Relaxed surfaces of Tl2Zr8Te9 (R3m)

Miller indices refer to the conventional cell with roughly a = 3.8 Å, c = 115.2 Å. A slab's termination, or an adsorbate's site, needn't be the most stable one. Unless it was free, the lattice is the bulk crystal's, which may come from another functional.

A (0001) slab (9 Te, 2 Tl and 8 Zr atoms), relaxed in r2SCAN+rVV10 with the first 15 atoms held:
19
Lattice="3.807 0 0 -1.9035 3.2969 0 0 0 50.6869" pbc="T T F"
Zr 0 0 11.842
Te 1.903 1.099 13.797
Zr 0 0 15.71
Te 1.903 1.099 17.643
Zr 0 0 19.569
Te 1.903 1.099 21.492
Zr 0 0 23.416
Te 1.903 1.099 25.341
Zr 0 0 27.266
Te 1.903 1.099 29.19
Zr 0 0 31.113
Te 1.903 1.099 33.039
Zr 0 0 34.971
Te 1.903 1.099 36.886
Zr 0 0 38.839
Tl 0 0 7.614
Te 1.903 1.099 9.967
Te 1.903 1.099 40.712
Tl 0 0 43.066

A (1 0 -1 10) slab (36 Te, 8 Tl and 32 Zr atoms), relaxed in r2SCAN+rVV10 with the first 28 atoms held:
76
Lattice="3.807 0 0 0 40.0537 0 0 0 27.1659" pbc="T T F"
Zr 0 26.414 11.211
Te 0 8.545 11.738
Te 1.903 20.553 11.74
Te 0 32.533 11.751
Tl 1.903 35.219 12.127
Zr 1.903 10.698 12.266
Zr 0 22.704 12.269
Tl 0 38.242 12.407
Te 0 4.846 12.793
Te 1.903 16.852 12.796
Te 0 28.858 12.799
Zr 1.903 6.987 13.325
Zr 0 19.005 13.325
Zr 1.903 31.038 13.32
Te 0 1.175 13.841
Te 1.903 13.151 13.852
Te 0 25.159 13.854
Zr 1.903 3.268 14.386
Zr 0 15.302 14.381
Zr 1.903 27.319 14.381
Te 1.903 9.449 14.908
Te 0 21.457 14.911
Te 1.903 33.437 14.921
Tl 0 36.124 15.297
Zr 0 11.603 15.437
Zr 1.903 23.609 15.44
Tl 1.903 39.146 15.578
Te 1.903 5.751 15.964
Te 0 0.035 6.785
Te 1.903 11.416 7.391
Te 0 23.405 7.388
Zr 1.903 1.537 8.281
Zr 0 13.379 8.321
Zr 1.903 25.367 8.324
Te 1.903 31.409 8.311
Te 1.903 7.695 8.447
Te 0 19.679 8.447
Tl 1.903 37.937 8.367
Tl 0 33.898 8.848
Zr 0 9.868 9.147
Zr 1.903 21.859 9.146
Te 0 16.005 9.441
Te 1.903 4.066 9.484
Te 1.903 27.942 9.516
Zr 0 30.16 10.137
Zr 0 6.182 10.182
Zr 1.903 18.17 10.174
Te 1.903 0.21 10.685
Te 0 12.242 10.809
Te 1.903 24.232 10.814
Zr 0 2.388 11.152
Zr 1.903 14.436 11.157
Te 0 17.743 15.887
Te 1.903 29.795 15.898
Zr 0 7.806 16.632
Zr 1.903 19.82 16.618
Zr 0 31.937 16.632
Te 0 14.12 17.048
Te 1.903 26.172 17.066
Te 1.903 1.999 17.237
Zr 0 4.085 17.277
Zr 1.903 16.198 17.287
Zr 0 28.26 17.312
Zr 1.903 12.267 18.031
Zr 0 24.284 17.988
Tl 1.903 37.15 17.992
Te 0 10.242 18.31
Te 1.903 22.262 18.302
Te 0 34.417 18.426
Tl 0 39.746 18.986
Zr 0 20.354 19.137
Zr 1.903 8.328 19.157
Zr 1.903 32.462 19.188
Te 0 6.203 19.267
Te 1.903 18.231 19.291
Te 0 30.323 19.303

A (0 1 -1 11) slab (36 Te, 8 Tl and 32 Zr atoms), relaxed in r2SCAN+rVV10 with the first 27 atoms held:
76
Lattice="3.807 0 0 1.9035 40.369 0 0 0 27.5288" pbc="T T F"
Te 3.807 37.137 11.496
Te 3.807 8.74 11.798
Zr 1.903 26.936 11.75
Tl 1.903 34.442 11.802
Te 1.903 20.744 12.11
Zr 1.903 6.576 12.271
Te 1.903 0.41 12.64
Zr 3.807 18.578 12.582
Te 3.807 12.412 12.951
Tl 1.903 31.084 13.052
Zr 1.903 38.585 13.103
Te 1.903 24.414 13.262
Zr 1.903 10.246 13.423
Zr 3.807 22.258 13.738
Te 1.903 4.08 13.791
Te 3.807 16.084 14.103
Zr 3.807 1.907 14.261
Te 1.903 28.06 14.407
Zr 1.903 13.92 14.576
Te 1.903 36.149 14.642
Te 1.903 7.753 14.944
Zr 3.807 25.949 14.896
Tl 3.807 33.455 14.948
Te 3.807 19.757 15.256
Zr 3.807 5.588 15.416
Zr 1.903 17.591 15.728
Te 1.903 39.792 15.785
Te 1.903 6.008 7.371
Te 1.903 29.475 7.472
Te 3.807 17.994 7.689
Te 1.903 38.344 8.084
Zr 3.807 4.019 8.251
Te 1.903 9.702 8.531
Zr 1.903 16.006 8.567
Tl 3.807 35.855 8.563
Te 3.807 21.69 8.853
Zr 3.807 27.901 8.887
Zr 3.807 7.504 9.171
Tl 3.807 31.574 9.157
Te 3.807 1.405 9.357
Zr 1.903 19.494 9.486
Te 1.903 13.35 9.617
Zr 3.807 39.548 9.946
Te 3.807 25.32 9.995
Zr 3.807 11.166 10.297
Zr 1.904 23.167 10.62
Te 3.807 5.086 10.772
Zr 1.903 2.885 11.078
Te 1.903 17.074 11.086
Te 3.807 29.131 11.336
Zr 3.807 14.871 11.375
Te 1.904 11.438 16.019
Tl 3.808 30.169 16.078
Te 3.807 23.476 16.325
Zr 3.807 37.609 16.411
Zr 3.807 9.334 16.696
Te 3.807 3.041 16.921
Zr 1.904 21.397 16.988
Zr 1.903 0.943 17.233
Te 1.904 15.025 17.289
Zr 3.807 12.937 17.471
Tl 1.904 32.393 17.582
Zr 1.904 25.082 17.712
Te 3.807 27.178 17.763
Zr 1.903 4.739 18.138
Te 3.807 6.798 18.248
Zr 3.807 16.904 18.249
Te 3.807 35.123 18.164
Te 1.903 18.918 18.646
Zr 1.904 37.055 18.968
Te 3.807 39.188 19.146
Zr 1.904 8.717 19.165
Tl 1.903 29.585 19.189
Te 3.807 10.829 19.412
Zr 3.807 20.815 19.51
Te 1.903 22.936 19.656

A (10-11) slab (36 Te, 8 Tl and 32 Zr atoms), relaxed in r2SCAN+rVV10 with the first 36 atoms held:
76
Lattice="3.807 0 0 -1.9035 38.5322 0 0 0 26.9324" pbc="T T F"
Te 0 29.433 10.905
Te 0 25.588 11.014
Te 0 21.74 11.124
Te 0 17.893 11.234
Te 0 14.046 11.344
Te 0 10.199 11.453
Te 0 6.354 11.563
Te 0 2.538 11.672
Tl 1.903 35.763 11.823
Zr 1.903 31.417 11.947
Zr 1.903 27.551 12.058
Zr 1.903 23.695 12.168
Zr 1.903 19.849 12.277
Zr 1.903 16.001 12.387
Zr 1.903 12.155 12.497
Zr 1.903 8.298 12.607
Zr 1.903 4.431 12.717
Tl 1.903 0.091 12.841
Te 1.903 33.347 14.091
Te 1.903 29.527 14.2
Te 1.903 25.683 14.31
Te 1.903 21.834 14.42
Te 1.903 17.988 14.529
Te 1.903 14.14 14.639
Te 1.903 10.293 14.749
Te 1.903 6.448 14.859
Te 1.903 2.632 14.968
Tl 0 35.857 15.119
Zr 0 31.511 15.243
Zr 0 27.645 15.353
Zr 0 23.789 15.463
Zr 0 19.943 15.573
Zr 0 16.095 15.683
Zr 0 12.249 15.793
Zr 0 8.392 15.903
Zr 0 4.525 16.013
Te 1.903 32.894 7.099
Te 1.904 29.23 7.502
Te 1.903 25.454 7.617
Te 1.903 21.632 7.731
Te 1.903 17.794 7.841
Te 1.904 2.623 8.048
Te 1.903 13.955 7.952
Te 1.903 10.124 8.057
Te 1.904 6.317 8.183
Tl 0 35.198 8.187
Zr 0 31.256 8.574
Zr 0 27.421 8.802
Zr 0 23.592 8.911
Zr 0 19.753 9.019
Zr 0 15.909 9.127
Tl 0 0.387 9.249
Zr 0 12.065 9.238
Zr 0 4.365 9.413
Zr 0 8.224 9.35
Te 0 33.205 10.702
Tl 1.903 38.474 15.889
Te 0 29.608 17.532
Te 0 33.622 17.534
Te 0 21.949 17.576
Zr 1.903 6.623 17.719
Te 0 25.663 17.697
Zr 1.903 2.933 17.916
Te 0 18.284 17.994
Zr 1.904 31.642 18.023
Te 0 10.102 18.149
Te 0 14.156 18.061
Tl 1.904 36.283 18.143
Zr 1.904 27.695 18.247
Zr 1.903 16.195 18.261
Zr 1.903 12.158 18.537
Zr 1.903 23.685 18.689
Zr 1.903 20.288 18.776
Te 0 1.017 18.972
Te 0 4.878 19.058
Tl 0.001 37.269 20.626

A (01-12) slab (36 Te, 8 Tl and 32 Zr atoms), relaxed in r2SCAN+rVV10 with the first 30 atoms held:
76
Lattice="3.807 0 0 0 38.5792 0 0 0 27.8638" pbc="T T F"
Te 1.903 17.496 11.667
Tl 0 38.2 11.748
Te 1.903 21.338 11.886
Zr 0 3.956 11.995
Te 1.903 25.182 12.105
Zr 0 7.818 12.215
Te 1.903 29.022 12.325
Zr 0 11.67 12.435
Te 1.903 32.837 12.542
Zr 0 15.512 12.654
Zr 0 19.356 12.874
Zr 0 23.196 13.093
Zr 0 27.048 13.313
Zr 0 30.909 13.533
Tl 0 35.25 13.781
Te 0 1.971 14.083
Te 0 5.783 14.301
Te 0 9.623 14.52
Te 0 13.466 14.739
Te 0 17.308 14.958
Tl 1.903 38.013 15.039
Te 0 21.15 15.178
Zr 1.903 3.768 15.286
Te 0 24.994 15.397
Zr 1.903 7.63 15.507
Te 0 28.834 15.616
Zr 1.903 11.483 15.727
Te 0 32.649 15.834
Zr 1.903 15.324 15.946
Zr 1.903 19.168 16.165
Te 0 2.632 7.105
Te 0 6.288 7.615
Te 0 10.053 7.851
Tl 1.903 0.304 8.115
Te 0 13.859 8.07
Te 0 17.689 8.281
Te 0 21.525 8.496
Zr 1.903 4.228 8.624
Te 0 25.351 8.711
Te 0 32.853 8.895
Zr 1.903 8.057 8.975
Te 0 29.153 8.951
Zr 1.903 11.872 9.199
Zr 1.903 15.698 9.407
Zr 1.903 19.54 9.62
Zr 1.903 23.377 9.837
Zr 1.903 27.211 10.058
Zr 1.903 31.082 10.225
Tl 1.903 35.031 10.179
Te 1.903 2.208 10.695
Te 1.903 5.972 10.996
Te 1.903 9.822 11.254
Te 1.903 13.659 11.467
Zr 1.903 22.999 16.367
Zr 1.903 26.83 16.744
Zr 1.903 30.757 16.928
Tl 1.903 35.075 16.851
Te 1.903 1.616 17.521
Te 1.903 5.588 17.615
Te 1.903 9.565 17.933
Te 1.903 13.306 17.91
Tl 0 37.476 17.873
Zr 0 3.569 18.135
Te 1.903 20.936 18.335
Zr 0 7.496 18.351
Te 1.903 17.111 18.385
Te 1.903 24.601 18.847
Zr 0 11.526 18.933
Zr 0 15.004 19.09
Te 1.903 28.722 19.086
Zr 0 19.124 19.334
Zr 0 26.668 19.345
Te 1.903 32.846 19.333
Zr 0 22.557 19.58
Zr 0 30.771 19.59
Tl 0 35.42 20.3

A (10-14) slab (36 Te, 8 Tl and 32 Zr atoms), relaxed in r2SCAN+rVV10 with the first 32 atoms held:
76
Lattice="3.807 0 0 0 38.7666 0 0 0 29.192" pbc="T T F"
Zr 1.903 3.937 11.865
Te 1.903 21.422 12.082
Zr 0 31.134 12.079
Tl 1.903 38.39 12.357
Te 1.903 17.598 12.518
Zr 0 27.291 12.518
Te 1.903 13.775 12.954
Zr 0 23.458 12.955
Te 1.903 9.95 13.391
Zr 0 19.636 13.392
Te 1.903 6.129 13.827
Zr 0 15.81 13.828
Te 0 33.239 14.051
Te 1.903 2.335 14.26
Zr 0 11.988 14.265
Te 0 29.442 14.485
Zr 0 8.154 14.702
Te 0 25.621 14.921
Tl 1.903 35.828 14.862
Zr 0 4.311 15.141
Te 0 21.796 15.357
Zr 1.903 31.507 15.355
Tl 0 -0.003 15.633
Te 0 17.972 15.794
Zr 1.903 27.665 15.794
Te 0 14.148 16.23
Zr 1.903 23.832 16.231
Te 0 10.324 16.667
Zr 1.903 20.01 16.667
Te 0 6.502 17.103
Zr 1.903 16.184 17.104
Te 1.903 33.613 17.327
Te 0 32.188 7.125
Te 0 28.563 7.834
Tl 1.903 34.582 8.017
Te 0 24.818 8.279
Te 0 21.025 8.712
Zr 1.903 30.678 8.726
Te 0 17.211 9.146
Zr 1.903 26.871 9.292
Tl 0 37.968 9.427
Te 0 13.393 9.581
Zr 1.903 23.077 9.724
Te 0 9.582 10.013
Zr 1.903 19.263 10.154
Te 0 5.791 10.466
Zr 1.903 15.439 10.59
Te 0 2.07 10.733
Te 1.903 32.809 10.682
Zr 1.903 11.62 11.024
Te 1.903 29.065 11.195
Zr 1.903 7.795 11.462
Te 1.903 25.237 11.668
Tl 0 35.384 11.684
Te 0 2.67 17.54
Zr 1.903 12.368 17.527
Te 1.903 29.792 17.762
Tl 0 36.351 17.769
Zr 1.903 8.559 18.111
Te 1.903 25.874 18.323
Zr 0 31.799 18.255
Zr 1.903 4.623 18.508
Te 1.903 22.137 18.514
Zr 0 27.956 18.666
Tl 1.903 0.285 18.877
Te 1.903 18.364 19.204
Te 1.903 14.541 19.371
Zr 0 23.969 19.439
Zr 0 20.509 19.785
Te 1.903 10.899 20.097
Zr 0 16.406 20.264
Te 1.903 6.761 20.568
Zr 0 8.843 20.666
Zr 0 12.984 20.696
Te 1.903 2.689 20.996
Zr 0 4.743 21.198

A (01-15) slab (36 Te, 8 Tl and 32 Zr atoms), relaxed in r2SCAN+rVV10 with the first 38 atoms held:
76
Lattice="3.807 0 0 1.9035 38.9065 0 0 0 29.9555" pbc="T T F"
Te 3.807 8.797 11.846
Te 1.903 32.095 11.84
Zr 1.903 2.899 12.115
Zr 3.807 26.262 12.118
Te 3.807 12.608 12.39
Zr 1.903 6.728 12.661
Zr 3.807 30.09 12.664
Te 3.807 16.418 12.934
Zr 1.903 10.548 13.206
Tl 3.807 34.395 13.278
Te 3.807 20.228 13.477
Zr 1.903 14.357 13.75
Te 1.903 0.744 14.028
Te 3.807 24.039 14.021
Zr 1.903 18.168 14.293
Te 1.903 4.523 14.567
Te 3.807 27.846 14.564
Zr 1.903 21.977 14.837
Tl 1.903 37.041 14.766
Te 1.903 8.331 15.11
Te 3.807 31.63 15.104
Zr 3.807 2.433 15.379
Zr 1.903 25.796 15.382
Te 1.903 12.142 15.654
Zr 3.807 6.262 15.925
Zr 1.903 29.625 15.928
Te 1.903 15.952 16.197
Zr 3.807 10.082 16.47
Tl 1.903 33.929 16.542
Te 1.903 19.762 16.741
Zr 3.807 13.891 17.013
Te 3.807 0.278 17.292
Te 1.903 23.573 17.285
Zr 3.807 17.703 17.557
Te 3.807 4.058 17.831
Te 1.903 27.381 17.828
Tl 3.807 36.575 18.029
Zr 3.807 21.511 18.101
Te 1.903 1.984 7.135
Te 1.903 5.587 7.932
Tl 1.903 38.489 7.962
Te 1.903 9.319 8.487
Zr 3.807 3.456 8.778
Te 1.903 13.102 9.031
Zr 3.807 7.231 9.437
Te 1.903 16.901 9.574
Zr 3.807 11.022 9.982
Te 1.903 20.705 10.116
Tl 1.903 34.872 10.303
Zr 3.807 14.821 10.524
Te 1.904 24.506 10.643
Te 3.807 1.277 10.67
Zr 3.807 18.63 11.067
Te 1.904 28.307 11.184
Te 3.807 4.992 11.291
Tl 3.805 37.543 11.529
Zr 3.807 22.438 11.607
Zr 1.903 2.044 18.294
Te 1.904 31.197 18.35
Te 3.807 7.977 18.508
Zr 1.904 5.881 18.774
Te 3.807 11.712 18.796
Zr 3.807 25.3 18.781
Zr 3.807 29.222 19.284
Te 3.807 15.464 19.598
Tl 3.806 33.527 19.641
Zr 1.904 9.857 19.671
Te 3.807 19.282 19.872
Zr 1.904 13.3 20.115
Zr 1.904 17.393 20.711
Te 3.807 22.91 20.709
Zr 1.904 20.805 21.24
Zr 1.904 24.954 21.325
Te 3.807 27.041 21.297
Te 3.807 31.121 21.774
Zr 1.904 29.058 21.956

A (1 0 -1 10) slab (36 Te, 8 Tl and 32 Zr atoms), relaxed in r2SCAN+rVV10 with the first 29 atoms held:
76
Lattice="3.807 0 0 0 40.0537 0 0 0 27.1596" pbc="T T F"
Zr 1.903 21.8 11.202
Tl 1.903 37.337 11.34
Te 1.903 3.942 11.726
Te 0 15.947 11.729
Te 1.903 27.953 11.731
Zr 0 6.083 12.258
Zr 1.903 18.1 12.257
Zr 0 30.133 12.252
Te 1.903 0.27 12.773
Te 0 12.246 12.785
Te 1.903 24.255 12.787
Zr 0 2.363 13.319
Zr 1.903 14.398 13.314
Zr 0 26.414 13.314
Te 0 8.545 13.841
Te 1.903 20.553 13.843
Te 0 32.533 13.853
Tl 1.903 35.219 14.23
Zr 1.903 10.698 14.369
Zr 0 22.704 14.372
Tl 0 38.242 14.51
Te 0 4.846 14.896
Te 1.903 16.852 14.899
Te 0 28.858 14.902
Zr 1.903 6.987 15.428
Zr 0 19.005 15.428
Zr 1.903 31.038 15.423
Te 0 1.175 15.944
Te 1.903 13.151 15.955
Te 0 30.414 7.213
Te 0 6.826 7.377
Te 1.903 18.79 7.374
Tl 1.903 32.919 7.728
Zr 1.903 8.781 8.319
Zr 0 20.751 8.306
Te 1.903 15.073 8.437
Te 0 3.122 8.461
Te 0 26.947 8.488
Tl 0 36.463 8.515
Zr 1.903 29.181 9.041
Zr 1.903 5.252 9.141
Zr 0 17.25 9.135
Te 0 39.519 9.317
Te 1.903 11.406 9.427
Te 0 23.342 9.474
Zr 1.903 1.48 10.134
Zr 0 13.565 10.166
Zr 1.903 25.523 10.191
Te 1.903 31.582 10.627
Te 1.903 7.634 10.802
Te 0 19.626 10.8
Zr 0 9.832 11.134
Tl 0 34.344 11.232
Te 0 25.137 15.886
Zr 1.903 3.272 16.611
Zr 0 15.24 16.632
Zr 1.903 27.231 16.606
Te 1.903 9.467 16.957
Te 0 21.5 17.001
Tl 0 36.377 17.057
Te 1.903 33.675 17.169
Zr 1.903 23.592 17.306
Zr 0 11.561 17.376
Tl 1.903 39.196 17.726
Zr 0 31.78 17.99
Te 1.903 5.816 18.166
Te 0 17.725 18.236
Zr 1.903 19.785 18.185
Te 1.903 29.692 18.235
Zr 0 7.91 18.347
Zr 1.903 15.775 19.102
Zr 0 27.777 19.125
Zr 0 3.906 19.197
Te 0 13.654 19.327
Te 1.903 25.655 19.279
Te 1.903 1.858 19.421

A (0 1 -1 11) slab (36 Te, 8 Tl and 32 Zr atoms), relaxed in r2SCAN+rVV10 with the first 27 atoms held:
76
Lattice="3.807 0 0 1.9035 40.369 0 0 0 27.5254" pbc="T T F"
Zr 1.903 23.246 11.744
Te 3.807 5.067 11.797
Te 1.903 17.071 12.109
Zr 1.903 2.894 12.267
Te 3.807 29.048 12.413
Zr 3.807 14.907 12.582
Te 3.807 37.137 12.648
Zr 1.903 26.936 12.902
Te 3.807 8.74 12.95
Tl 1.903 34.442 12.954
Te 1.903 20.744 13.262
Zr 1.903 6.576 13.423
Zr 3.807 18.578 13.734
Te 1.903 0.41 13.791
Te 3.807 12.412 14.103
Tl 1.903 31.084 14.204
Zr 1.903 38.585 14.254
Te 1.903 24.414 14.414
Zr 1.903 10.246 14.575
Te 1.903 4.08 14.943
Zr 3.807 22.258 14.889
Te 3.807 16.084 15.255
Zr 3.807 1.907 15.413
Te 1.903 28.06 15.558
Zr 1.903 13.92 15.728
Te 1.903 36.149 15.794
Zr 3.807 25.949 16.047
Te 1.903 2.361 7.359
Te 3.807 14.324 7.692
Te 1.904 26.224 8.002
Zr 3.807 0.359 8.254
Tl 1.904 32.955 8.253
Te 1.903 6.033 8.536
Zr 1.903 12.332 8.567
Te 3.807 18.027 8.845
Zr 3.807 24.275 8.902
Te 1.904 29.852 8.873
Zr 3.807 3.829 9.171
Te 1.903 38.102 9.214
Zr 1.903 15.827 9.485
Te 1.903 9.678 9.617
Zr 3.807 27.861 9.751
Tl 3.807 35.37 9.929
Te 3.807 21.666 9.991
Zr 3.807 7.494 10.3
Zr 1.903 19.488 10.616
Te 3.807 1.398 10.774
Tl 3.807 31.859 10.882
Zr 3.807 39.548 10.993
Te 1.903 13.405 11.085
Zr 3.807 11.199 11.375
Te 3.807 25.424 11.381
Te 1.904 7.731 16.034
Te 3.807 19.787 16.329
Zr 3.807 5.581 16.735
Te 1.903 39.809 16.838
Zr 1.903 17.69 16.997
Tl 3.807 30.179 17.205
Tl 3.807 33.748 17.211
Te 1.904 11.311 17.29
Zr 3.807 37.724 17.34
Zr 3.807 9.214 17.511
Te 3.807 23.438 17.634
Zr 1.903 21.321 17.742
Te 3.807 2.967 18.214
Zr 3.807 13.189 18.25
Zr 1.904 0.751 18.482
Te 1.904 15.206 18.629
Zr 1.904 25.312 18.709
Te 3.807 27.365 18.862
Tl 1.903 35.997 19.049
Zr 1.904 4.919 19.21
Te 3.807 7.051 19.417
Zr 3.807 17.1 19.506
Te 1.904 19.222 19.69
Te 3.807 38.913 20.105
